Relaxed structures: P42/mnm FeF2(001) on Fm-3m MgO(100)

2 cells of FeF2(001) on 5 of MgO(100), with [1-10] along [01-3]; the film is strained by +1.3% and +1.3% in the plane and −1.2% along its normal. The learned potential PET-MAD placed the film on the substrate, for up to three pairs of terminations. DFT then relaxed up to 6 Å on each side of the interface, with the rest of the substrate held and the rest of the film rigid, and the same atoms of each slab alone.

The interface (56 F, 28 Fe, 45 Mg and 45 O atoms), relaxed in r2SCAN+rVV10:
174
Lattice="2.9591 5.9181 0 -5.9181 2.9591 0 0 0 53.76" pbc="T T F"
O -1.482 1.479 6.984
Mg -2.962 2.959 7
Mg -0.003 2.959 7
O -4.441 4.438 6.984
O -1.482 4.438 6.984
O 1.477 4.438 6.984
Mg -2.962 5.918 7
Mg -0.003 5.918 7
Mg 2.956 5.918 7
O -1.482 7.397 6.984
Mg -1.482 1.479 9.088
O -2.962 2.958 9.107
O -0.003 2.959 9.107
Mg -4.441 4.439 9.088
Mg -1.482 4.439 9.088
Mg 1.477 4.439 9.088
O -2.962 5.918 9.107
O -0.003 5.918 9.107
O 2.956 5.918 9.107
Mg -1.482 7.397 9.088
O -1.481 1.479 11.2
Mg -2.961 2.959 11.183
Mg -0.002 2.959 11.183
O -4.44 4.438 11.2
O -1.481 4.438 11.2
O 1.478 4.438 11.2
Mg -2.961 5.918 11.183
Mg -0.002 5.918 11.183
Mg 2.957 5.918 11.183
O -1.481 7.397 11.2
O 0 0 13.283
Mg -1.48 1.48 13.283
O -2.959 2.959 13.283
O 0 2.959 13.283
Mg -4.439 4.439 13.283
Mg -1.48 4.439 13.283
Mg 1.48 4.439 13.283
O -2.959 5.918 13.283
O 0 5.918 13.283
Mg -1.48 7.398 13.283
Mg 0 0 15.375
O -1.48 1.48 15.375
Mg -2.959 2.959 15.375
Mg 0 2.959 15.375
O -4.439 4.439 15.375
O -1.48 4.439 15.375
O 1.48 4.439 15.375
Mg -2.959 5.918 15.375
Mg 0 5.918 15.375
O -1.48 7.398 15.375
O 0 0 17.468
Mg -1.48 1.48 17.468
O -2.959 2.959 17.468
O 0 2.959 17.468
Mg -4.439 4.439 17.468
Mg -1.48 4.439 17.468
Mg 1.48 4.439 17.468
O -2.959 5.918 17.468
O 0 5.918 17.468
Mg -1.48 7.398 17.468
O -1.473 1.475 19.561
Mg -2.949 2.957 19.558
Mg 0.004 2.959 19.562
O -4.434 4.44 19.557
O -1.471 4.438 19.558
O 1.486 4.432 19.558
Mg -2.949 5.915 19.559
Mg 0.008 5.91 19.564
O -1.468 7.391 19.557
Mg -2.955 8.873 19.558
O -2.931 2.959 21.628
Mg -4.418 4.447 21.636
Mg -1.463 7.384 21.64
O -2.963 8.861 21.627
Mg -1.47 1.473 21.658
O 0.018 2.979 21.673
Mg -1.461 4.423 21.663
Mg 1.489 4.431 21.654
O -2.938 5.917 21.661
O 0.012 5.879 21.684
O -4.407 4.443 23.646
O -1.461 1.454 23.705
Mg -3.01 2.911 23.715
Mg -5.843 2.997 23.68
O -1.466 7.413 23.667
Mg 0.017 2.848 23.818
Mg -2.912 5.913 23.777
Mg 0.018 5.991 23.83
O -1.474 4.374 23.886
O 1.547 4.451 23.942
F 0.111 5.732 25.82
F -2.587 6.084 25.772
F -0.015 2.919 25.852
Fe -1.779 4.127 25.888
Fe 1.704 4.407 25.953
F -3.698 3.704 26.14
F 2.813 5.755 27.204
Fe -4.999 4.541 27.43
F -2.302 2.064 27.466
Fe -0.529 6.497 27.567
F 1.649 3.466 27.734
F -1.346 4.647 27.775
F -0.221 2.242 29.108
Fe -1.967 3.219 29.149
F -3.814 4.011 29.12
Fe -3.523 7.739 29.135
F 0.671 5.737 29.155
F -1.706 6.945 29.172
F -2.56 2.076 30.786
F -5.885 2.951 30.787
F -1.447 4.43 30.787
Fe -4.961 4.732 30.788
Fe -0.523 6.212 30.788
F -4.04 6.515 30.786
F -0.221 2.329 32.431
Fe -2.003 3.253 32.431
F -3.783 4.179 32.432
F 0.656 5.659 32.432
F -1.701 6.768 32.431
Fe -3.483 7.691 32.431
F -2.56 2.076 34.076
F -5.885 2.951 34.076
F -1.447 4.43 34.076
Fe -4.961 4.732 34.077
Fe -0.523 6.212 34.077
F -4.04 6.515 34.076
F -0.221 2.329 35.721
Fe -2.003 3.253 35.721
F -3.783 4.179 35.721
F 0.656 5.659 35.721
F -1.701 6.768 35.721
Fe -3.483 7.691 35.721
F -2.56 2.076 37.365
F -5.885 2.951 37.366
F -1.447 4.43 37.366
Fe -4.961 4.732 37.367
Fe -0.523 6.212 37.367
F -4.04 6.515 37.365
F -0.221 2.329 39.01
Fe -2.003 3.253 39.01
F -3.783 4.179 39.011
F 0.656 5.659 39.011
F -1.701 6.768 39.01
Fe -3.483 7.691 39.01
F -2.56 2.076 40.655
F -5.885 2.951 40.656
F -1.447 4.43 40.656
Fe -4.961 4.732 40.657
Fe -0.523 6.212 40.657
F -4.04 6.515 40.655
F -0.221 2.329 42.3
Fe -2.003 3.253 42.3
F -3.783 4.179 42.301
F 0.656 5.659 42.301
F -1.701 6.768 42.3
Fe -3.483 7.691 42.3
Fe -4.962 4.732 43.809
Fe -0.523 6.212 43.809
F -2.6 2.101 43.878
F -5.842 2.924 43.878
F -1.404 4.404 43.878
F -4.08 6.54 43.878
F -0.257 2.364 45.346
F -3.746 4.143 45.347
F 0.692 5.622 45.347
F -1.737 6.803 45.346
Fe -2.002 3.252 45.547
Fe -3.482 7.69 45.547
Fe -4.96 4.731 46.797
Fe -0.522 6.21 46.797
F -2.661 1.953 47.007
F -5.782 3.072 47.009
F -1.343 4.551 47.009
F -4.141 6.391 47.007

The strained slab of P42/mnm FeF2(001) alone (56 F and 28 Fe atoms), relaxed in r2SCAN+rVV10:
84
Lattice="2.9591 5.9181 0 -5.9181 2.9591 0 0 0 34.56" pbc="T T F"
F -0.304 2.379 6.641
F -3.63 4.029 6.642
F 0.807 5.509 6.641
F -1.786 6.817 6.642
Fe -1.967 3.204 6.786
Fe -3.449 7.643 6.786
Fe -4.927 4.683 8.188
Fe -0.49 6.163 8.188
F -2.566 1.984 8.323
F -5.811 2.944 8.324
F -1.373 4.424 8.324
F -4.044 6.422 8.324
F -0.189 2.328 9.88
Fe -1.969 3.203 9.921
F -3.75 4.078 9.881
F 0.689 5.559 9.881
F -1.669 6.768 9.88
Fe -3.449 7.642 9.921
F -2.528 2.027 11.523
F -1.414 4.381 11.523
Fe -4.929 4.683 11.524
Fe -0.49 6.162 11.524
F -4.007 6.466 11.523
F -2.894 8.82 11.523
F -0.189 2.28 13.168
Fe -1.971 3.204 13.167
F -3.751 4.13 13.169
F 0.688 5.609 13.169
F -1.669 6.719 13.168
Fe -3.45 7.642 13.167
F -2.528 2.027 14.812
F -1.414 4.381 14.813
Fe -4.929 4.683 14.814
Fe -0.49 6.162 14.814
F -4.007 6.466 14.812
F -2.894 8.82 14.813
F -0.189 2.28 16.457
Fe -1.971 3.204 16.457
F -3.751 4.13 16.458
F 0.688 5.609 16.458
F -1.669 6.719 16.457
Fe -3.45 7.642 16.457
F -2.528 2.027 18.102
F -1.414 4.381 18.103
Fe -4.929 4.683 18.104
Fe -0.49 6.162 18.104
F -4.007 6.466 18.102
F -2.894 8.82 18.103
F -0.189 2.28 19.747
Fe -1.971 3.204 19.747
F -3.751 4.13 19.748
F 0.688 5.609 19.748
F -1.669 6.719 19.747
Fe -3.45 7.642 19.747
F -2.528 2.027 21.392
F -1.414 4.381 21.392
Fe -4.929 4.683 21.393
Fe -0.49 6.162 21.393
F -4.007 6.466 21.392
F -2.894 8.82 21.392
F -0.189 2.28 23.037
Fe -1.971 3.204 23.036
F -3.751 4.13 23.038
F 0.688 5.609 23.038
F -1.669 6.719 23.037
Fe -3.45 7.642 23.036
Fe -4.929 4.683 24.545
Fe -0.491 6.162 24.545
F -2.568 2.052 24.615
F -1.371 4.354 24.615
F -4.047 6.491 24.615
F -2.851 8.793 24.615
F -0.225 2.315 26.083
F -3.714 4.093 26.084
F 0.725 5.573 26.084
F -1.704 6.753 26.083
Fe -1.97 3.203 26.284
Fe -3.449 7.641 26.284
Fe -4.928 4.682 27.534
Fe -0.489 6.161 27.534
F -2.629 1.903 27.744
F -5.749 3.023 27.745
F -1.311 4.502 27.745
F -4.108 6.342 27.744
